Relaxed crystal structures

Mo3Si2 (P4/mbm), relaxed in r2SCAN:
{"group": "P4/mbm", "cell": {"a": 6.575, "c": 3.293}, "sites": [["Mo", "2a", 0, 0, 0], ["Mo", "4h", 0.1628, 0.6628, 0.5], ["Si", "4g", 0.3673, 0.8673, 0]]}

MoSi (Pm-3m), relaxed in r2SCAN:
{"group": "Pm-3m", "cell": {"a": 3.029}, "sites": [["Mo", "1a", 0, 0, 0], ["Si", "1b", 0.5, 0.5, 0.5]]}

MoSi (Pm-3m), relaxed in PBEsol:
{"group": "Pm-3m", "cell": {"a": 3.019}, "sites": [["Mo", "1a", 0, 0, 0], ["Si", "1b", 0.5, 0.5, 0.5]]}

Mo5Si6 (I4/mmm), relaxed in r2SCAN:
{"group": "I4/mmm", "cell": {"a": 3.12, "c": 31.087}, "sites": [["Mo", "2a", 0, 0, 0], ["Mo", "4e", 0, 0, 0.093], ["Mo", "4e", 0, 0, 0.1866], ["Si", "4e", 0, 0, 0.2717], ["Si", "4e", 0, 0, 0.3603], ["Si", "4e", 0, 0, 0.4535]]}

Mo5Si3 (P63/mcm), relaxed in r2SCAN:
{"group": "P6_3/mcm", "cell": {"a": 7.269, "c": 5.035}, "sites": [["Mo", "4d", "1/3", "2/3", 0], ["Mo", "6g", 0.2405, 0, 0.25], ["Si", "6g", 0.6058, 0, 0.25]]}
